Relaxed surfaces of Mg5TeSe3S (R-3m)

Miller indices refer to the conventional cell with roughly a = 3.9 Å, c = 95.7 Å. A slab's termination, or an adsorbate's site, needn't be the most stable one. Unless it was free, the lattice is the bulk crystal's, which may come from another functional.

A (1 0 -1 22) slab (40 Mg, 8 S, 24 Se and 8 Te atoms), relaxed in r2SCAN with the first 40 atoms held:
80
Lattice="3.9029 0 0 0 40.3569 0 0 0 23.6873" pbc="T T F"
Te 1.951 10.578 9.827
Mg 0 8.47 10.04
Se 1.951 6.541 10.114
Mg 0 4.607 10.191
Mg 0 0.741 10.344
Se 1.951 2.674 10.268
Se 1.951 39.166 10.42
Mg 1.951 13.369 10.51
Mg 0 29.862 10.523
S 1.951 31.705 10.516
Mg 0 33.548 10.51
S 1.951 35.39 10.504
Mg 0 37.234 10.497
Se 1.951 27.93 10.599
Mg 0 25.998 10.676
Mg 0 22.132 10.829
Se 1.951 24.064 10.752
Se 1.951 20.198 10.906
Mg 0 18.268 10.98
Te 1.951 16.161 11.193
Te 0 12.654 12.495
Mg 1.951 10.546 12.707
Se 0 8.617 12.781
Se 0 4.75 12.935
Mg 1.951 6.683 12.859
Mg 1.951 2.817 13.012
Se 0 0.885 13.088
Mg 0 15.445 13.177
Mg 1.951 31.938 13.191
S 0 33.781 13.184
Mg 1.951 35.624 13.177
S 0 37.466 13.171
Mg 1.951 39.31 13.164
Mg 1.951 28.073 13.343
Se 0 30.006 13.267
Se 0 26.14 13.42
Mg 1.951 24.208 13.496
Mg 1.951 20.344 13.648
Se 0 22.274 13.574
Te 0 18.237 13.86
Te 0 8.42 6.903
Se 0 4.499 7.419
Mg 1.951 6.463 7.443
Se 0 0.658 7.549
Mg 1.951 2.609 7.659
Se 0 37.177 7.695
Mg 1.951 39.113 7.813
Mg 0 10.985 7.88
Se 0 25.934 7.868
S 0 29.785 7.91
S 0 33.466 7.906
Se 0 22.001 8.039
Mg 1.951 27.941 8.032
Mg 1.951 35.288 8.008
Mg 1.951 24.017 8.148
Mg 1.951 31.645 8.057
Te 0 13.872 8.219
Se 0 18.065 8.203
Mg 1.951 20.089 8.295
Mg 1.951 16.113 8.368
Mg 0 12.701 15.32
Mg 0 8.726 15.393
Mg 0 4.798 15.539
Se 1.951 10.749 15.484
Te 1.951 14.943 15.469
Se 1.951 6.814 15.648
Mg 0 37.527 15.631
Mg 0 0.874 15.655
Mg 0 33.884 15.679
Se 1.951 2.881 15.82
Mg 1.951 17.83 15.807
S 1.951 35.705 15.781
S 1.951 39.387 15.778
Mg 0 30.059 15.874
Mg 0 26.205 16.029
Se 1.951 31.994 15.992
Se 1.951 28.156 16.138
Mg 0 22.351 16.244
Se 1.951 24.316 16.268
Te 1.951 20.395 16.784

A (1 0 -1 19) slab (40 Mg, 8 S, 24 Se and 8 Te atoms), relaxed in r2SCAN with the first 35 atoms held:
80
Lattice="3.9029 0 0 -1.9514 38.3738 0 0 0 24.7313" pbc="T T F"
Se 0 10.652 10.141
Mg 1.951 12.586 10.199
Se 0 14.519 10.257
Mg 1.951 16.452 10.315
S 0 18.291 10.436
Mg 1.951 20.13 10.558
S 0 21.968 10.68
Mg 1.951 23.807 10.801
Se 0 25.74 10.859
Mg 1.951 27.673 10.918
Se 0 29.607 10.976
Mg 1.951 31.54 11.034
Se 0 33.475 11.091
Te 0 37.522 11.086
Mg 1.951 35.405 11.151
Mg 1.951 1.886 11.961
Te 1.951 4.623 12.836
Mg 0 6.74 12.77
Se 1.951 8.67 12.831
Mg 0 10.605 12.888
Se 1.951 12.538 12.946
Mg 0 14.472 13.004
Se 1.951 16.404 13.062
Mg 0 18.337 13.12
S 1.951 20.177 13.242
Mg 0 22.015 13.363
S 1.951 23.854 13.485
Mg 0 25.693 13.606
Se 1.951 27.626 13.665
Mg 0 29.559 13.723
Se 1.951 31.492 13.781
Mg 0 33.426 13.839
Te 0 1.034 13.891
Se 1.951 35.361 13.896
Mg 0 37.29 13.956
Te 1.951 0.829 6.676
Se 1.951 4.993 7.11
Mg 0 2.833 7.15
Se 1.951 8.862 7.22
Mg 0 6.831 7.399
Se 1.951 12.752 7.402
Mg 0 10.802 7.511
Mg 0 14.716 7.688
S 1.951 16.56 7.71
Mg 0 18.405 7.975
S 1.951 20.217 7.959
Se 1.951 23.919 8.004
Se 1.951 27.73 8.122
Te 1.951 35.449 8.056
Mg 0 22.034 8.181
Mg 0 25.842 8.252
Se 1.951 31.521 8.253
Mg 0 29.654 8.366
Mg 0 33.424 8.425
Mg 1.951 38.24 8.587
Mg 1.951 4.776 9.749
Mg 1.951 8.704 9.878
Te 0 2.65 9.988
Se 0 6.796 10.075
Mg 0 3.741 14.911
Mg 1.951 8.919 15.445
Mg 1.951 12.622 15.539
Se 0 10.67 15.71
Mg 1.951 16.39 15.66
Mg 1.951 20.17 15.735
Se 0 14.44 15.819
Se 0 18.238 15.931
Mg 1.951 23.782 15.942
Te 0 6.756 16.039
S 0 21.927 15.97
S 0 25.582 16.223
Mg 1.951 27.45 16.222
Mg 1.951 31.331 16.374
Se 0 29.399 16.54
Mg 1.951 35.182 16.478
Mg 0 0.664 16.652
Se 0 33.3 16.657
Se 0 37.203 16.774
Te 1.951 2.91 17.052
Mg 1.951 5.561 17.62

A (1 0 -1 10) slab (40 Mg, 8 S, 24 Se and 8 Te atoms), relaxed in r2SCAN with the first 40 atoms held:
80
Lattice="3.9029 0 0 0 33.7822 0 0 0 29.1005" pbc="T T F"
Te 0 31.349 11.428
Se 1.951 21.123 11.46
Mg 0 3.373 11.764
Mg 1.951 13.39 11.805
Mg 0 22.98 11.998
Se 1.951 5.226 12.303
S 0 15.141 12.381
Se 1.951 24.838 12.536
Mg 0 7.086 12.84
Mg 0 0 12.957
Mg 1.951 16.891 12.957
Mg 0 26.696 13.074
Se 1.951 8.944 13.378
S 0 18.641 13.533
Se 1.951 28.556 13.611
Mg 0 10.802 13.916
Mg 1.951 20.392 14.109
Mg 0 30.41 14.15
Te 0 2.433 14.486
Se 1.951 12.659 14.454
Se 0 22.25 14.646
Te 1.951 32.476 14.614
Mg 1.951 4.5 14.95
Mg 0 14.517 14.992
Mg 1.951 24.107 15.185
Se 0 6.354 15.49
S 1.951 16.268 15.568
Se 0 25.966 15.722
Mg 1.951 8.213 16.027
Mg 1.951 1.127 16.143
Mg 0 18.018 16.143
Mg 1.951 27.824 16.26
Se 0 10.071 16.565
S 1.951 19.768 16.719
Se 0 29.683 16.797
Mg 1.951 11.929 17.102
Mg 0 21.52 17.295
Mg 1.951 31.537 17.337
Se 0 13.787 17.641
Te 1.951 3.561 17.673
Te 0 0.129 7.731
S 0 16.393 7.713
Mg 1.951 17.879 7.956
Se 0 20.066 8.255
Mg 1.951 2.12 8.602
Mg 1.951 21.789 8.901
Se 0 4.103 9.094
Se 0 23.758 9.322
Mg 1.951 32.898 9.534
Mg 1.951 5.877 9.769
Mg 0 16.275 10.04
Mg 1.951 25.495 10.007
Se 0 7.85 10.158
Se 0 27.449 10.383
S 1.951 17.677 10.62
Mg 1.951 9.614 10.839
Mg 0 19.457 10.858
Mg 1.951 29.177 11.057
Se 0 11.617 11.169
Te 1.951 1.284 11.318
Te 0 33.626 17.783
Se 1.951 23.292 17.931
Mg 0 5.733 18.043
Mg 1.951 15.453 18.243
Mg 0 25.295 18.261
S 0 17.232 18.481
Se 1.951 7.46 18.718
Se 1.951 27.059 18.943
Mg 0 9.414 19.093
Mg 1.951 18.635 19.061
Mg 0 29.033 19.331
Mg 0 2.012 19.566
Se 1.951 11.151 19.779
Se 1.951 30.807 20.007
Mg 0 13.121 20.2
Mg 0 32.789 20.499
Se 1.951 14.843 20.846
Mg 0 17.031 21.144
Te 1.951 0.998 21.37
S 1.951 18.516 21.388

A (1 0 -1 19) slab (80 Mg, 16 S, 48 Se and 16 Te atoms), relaxed in r2SCAN with the first 78 atoms held:
160
Lattice="7.8058 0 0 -1.9514 38.3738 0 0 0 25.5409" pbc="T T F"
Te 1.951 4.623 10.84
Te 5.854 4.623 10.84
Mg 0 6.74 10.775
Mg 3.903 6.74 10.775
Se 1.951 8.67 10.835
Se 5.854 8.67 10.835
Mg 0 10.605 10.892
Mg 3.903 10.605 10.892
Se 1.951 12.538 10.95
Se 5.854 12.538 10.95
Mg 0 14.472 11.008
Mg 3.903 14.472 11.008
Se 1.951 16.404 11.067
Se 5.854 16.404 11.067
Mg 0 18.337 11.125
Mg 3.903 18.337 11.125
S 1.951 20.177 11.246
S 5.854 20.177 11.246
Mg 0 22.015 11.368
Mg 3.903 22.015 11.368
S 1.951 23.854 11.49
S 5.854 23.854 11.49
Mg 0 25.693 11.611
Mg 3.903 25.693 11.611
Se 1.951 27.626 11.669
Se 5.854 27.626 11.669
Mg 0 29.559 11.728
Mg 3.903 29.559 11.728
Se 1.951 31.492 11.785
Se 5.854 31.492 11.785
Mg 0 33.426 11.843
Mg 3.903 33.426 11.843
Te 0 1.034 11.895
Te 3.903 1.034 11.895
Se 1.951 35.361 11.9
Se 5.854 35.361 11.9
Mg 0 37.29 11.961
Mg 3.903 37.29 11.961
Mg 0 3.771 12.77
Mg 3.903 3.771 12.77
Te 0 6.509 13.645
Te 3.903 6.509 13.645
Mg 1.951 8.626 13.58
Mg 5.854 8.626 13.58
Se 0 10.555 13.641
Se 3.903 10.555 13.641
Mg 1.951 12.49 13.698
Mg 5.854 12.49 13.698
Se 0 14.423 13.756
Se 3.903 14.423 13.756
Mg 1.951 16.357 13.813
Mg 5.854 16.357 13.813
Se 0 18.29 13.872
Se 3.903 18.29 13.872
Mg 1.951 20.223 13.93
Mg 5.854 20.223 13.93
S 0 22.062 14.051
S 3.903 22.062 14.051
Mg 1.951 23.901 14.173
Mg 5.854 23.901 14.173
S 0 25.739 14.295
S 3.903 25.739 14.295
Mg 1.951 27.578 14.416
Mg 5.854 27.578 14.416
Se 0 29.512 14.474
Se 3.903 29.512 14.474
Mg 1.951 31.444 14.533
Mg 5.854 31.444 14.533
Se 0 33.378 14.59
Se 3.903 33.378 14.59
Mg 1.951 35.311 14.649
Mg 5.854 35.311 14.649
Te 1.951 2.919 14.701
Te 5.854 2.919 14.701
Se 0 37.246 14.706
Se 3.903 37.246 14.706
Mg 0 0.802 14.766
Mg 3.903 0.802 14.766
Mg 0 0.046 7.543
Te 3.903 2.805 7.544
Te 0 2.691 7.712
Se 0 6.769 7.984
Se 3.903 6.927 7.978
Mg 2.063 4.911 8.053
Mg 5.743 4.911 8.053
Se 0 10.711 8.09
Se 3.903 10.751 8.101
Mg 1.934 8.784 8.229
Mg 5.871 8.784 8.229
Se 0 14.613 8.206
Se 3.903 14.638 8.205
Mg 1.961 12.671 8.341
Mg 5.844 12.671 8.341
Mg 1.951 16.582 8.503
Mg 5.854 16.582 8.503
S 0 18.44 8.513
S 3.903 18.449 8.515
Mg 1.953 20.266 8.787
Mg 5.853 20.266 8.787
S 0 22.1 8.764
S 3.903 22.104 8.765
Se 0 25.798 8.805
Se 3.903 25.8 8.805
Te 0.101 37.277 8.789
Te 3.802 37.277 8.789
Se 0.001 29.604 8.92
Se 3.902 29.604 8.92
Mg 1.951 23.889 8.993
Mg 5.854 23.889 8.993
Se -0.016 33.385 9.049
Se 3.919 33.385 9.049
Mg 1.952 27.685 9.066
Mg 5.854 27.685 9.066
Mg 1.951 31.482 9.185
Mg 5.854 31.474 9.184
Mg 1.951 35.154 9.204
Mg 5.854 35.319 9.273
Mg 2.071 1.872 9.652
Mg 5.735 1.872 9.652
Mg 1.832 5.67 15.889
Mg 5.974 5.67 15.889
Mg 3.903 10.597 16.267
Mg 0 10.762 16.337
Mg 0 14.433 16.356
Mg 3.903 14.442 16.357
Se 1.968 12.531 16.492
Se 5.838 12.53 16.492
Mg 0 18.231 16.474
Mg 3.903 18.231 16.475
Mg 0 22.027 16.548
Mg 3.903 22.027 16.548
Se 1.95 16.312 16.621
Se 5.855 16.311 16.621
Se 1.952 20.118 16.736
Se 5.854 20.116 16.736
Te 1.851 8.639 16.752
Te 5.955 8.639 16.752
S 1.951 23.816 16.777
S 5.854 23.812 16.776
Mg -0.001 25.65 16.754
Mg 3.905 25.65 16.754
S 1.951 27.476 17.028
S 5.854 27.467 17.026
Mg 0 29.334 17.038
Mg 3.903 29.334 17.038
Mg -0.01 33.245 17.2
Mg 3.913 33.245 17.2
Se 1.951 31.303 17.335
Se 5.854 31.277 17.336
Mg 0.017 37.132 17.312
Mg 3.886 37.132 17.312
Se 5.854 35.165 17.44
Mg 1.84 2.631 17.488
Mg 5.965 2.631 17.488
Se 1.951 35.205 17.451
Se 0 0.615 17.563
Se 3.903 0.773 17.557
Te 3.903 4.851 17.829
Te 0 4.737 17.997
Mg 3.903 7.496 17.998
